Relaxed crystal structures

Hg3SiTe2F6 (P-3m1), relaxed in r2SCAN+D4:
{"group": "P-3m1", "cell": {"a": 7.549, "c": 4.741}, "sites": [["Hg", "3e", 0.5, 0, 0], ["Si", "1b", 0, 0, 0.5], ["Te", "2d", "1/3", "2/3", 0.3178], ["F", "6i", 0.1066, 0.8934, 0.2948]]}

HgF2 (Pnma), relaxed in r2SCAN+D4:
{"group": "Pnma", "cell": {"a": 5.973, "b": 3.64, "c": 7.087}, "sites": [["Hg", "4c", 0.2565, 0.25, 0.1129], ["F", "4c", 0.858, 0.25, 0.0757], ["F", "4c", 0.4782, 0.25, 0.8333]]}

HgF (I4/mmm), relaxed in r2SCAN+D4:
{"group": "I4/mmm", "cell": {"a": 3.636, "c": 10.986}, "sites": [["Hg", "4e", 0, 0, 0.1152], ["F", "4e", 0, 0, 0.3108]]}

HgTeF6 (R3), relaxed in r2SCAN+D4:
{"group": "R3", "cell": {"a": 5.942, "c": 11.523}, "sites": [["Hg", "3a", 0, 0, 0], ["Te", "3a", 0, 0, 0.5046], ["F", "9b", 0.3238, 0.4131, 0.0597], ["F", "9b", 0.6908, 0.6988, 0.8755]]}

HgF2 (P4/nmm), relaxed in r2SCAN+D4:
{"group": "P4/nmm", "origin": 2, "cell": {"a": 3.713, "c": 5.808}, "sites": [["Hg", "2c", 0.25, 0.25, 0.2479], ["F", "2a", 0.75, 0.25, 0], ["F", "2c", 0.25, 0.25, 0.6187]]}

HgF2 (P-421m), relaxed in r2SCAN+D4:
{"group": "P-42_1m", "cell": {"a": 5.504, "c": 5.547}, "sites": [["Hg", "4e", 0.2255, 0.7255, 0.2361], ["F", "2a", 0, 0, 0], ["F", "2c", 0, 0.5, 0.9361], ["F", "4e", 0.314, 0.814, 0.616]]}

TeF5 (P1), relaxed in r2SCAN+D4:
{"group": "P1", "cell": {"a": 4.883, "b": 5.296, "c": 7.406, "alpha": 92.79, "beta": 88.04, "gamma": 89.45}, "sites": [["Te", "1a", 0, 0, 0], ["Te", "1a", 0.4319, 0.4545, 0.549], ["F", "1a", 0.3089, 0.1663, 0.9219], ["F", "1a", 0.6945, 0.833, 0.0772], ["F", "1a", 0.8386, 0.3028, 0.0707], ["F", "1a", 0.1652, 0.6986, 0.9218], ["F", "1a", 0.1441, 0.9723, 0.2233], ["F", "1a", 0.8661, 0.0262, 0.7722], ["F", "1a", 0.7674, 0.3541, 0.4389], ["F", "1a", 0.4258, 0.8073, 0.5394], ["F", "1a", 0.67, 0.5326, 0.7448], ["F", "1a", 0.3297, 0.4725, 0.3033]]}

HgF2 (P63mc), relaxed in r2SCAN+D4:
{"group": "P6_3mc", "cell": {"a": 3.756, "c": 6.93}, "sites": [["Hg", "2b", "1/3", "2/3", 0], ["F", "2b", "1/3", "2/3", 0.3654], ["F", "2a", 0, 0, 0.1184]]}

HgF2 (P-62m), relaxed in r2SCAN+D4:
{"group": "P-62m", "cell": {"a": 6.104, "c": 3.545}, "sites": [["Hg", "1b", 0, 0, 0.5], ["Hg", "2c", "1/3", "2/3", 0], ["F", "3f", 0.2598, 0, 0], ["F", "3g", 0.5924, 0, 0.5]]}
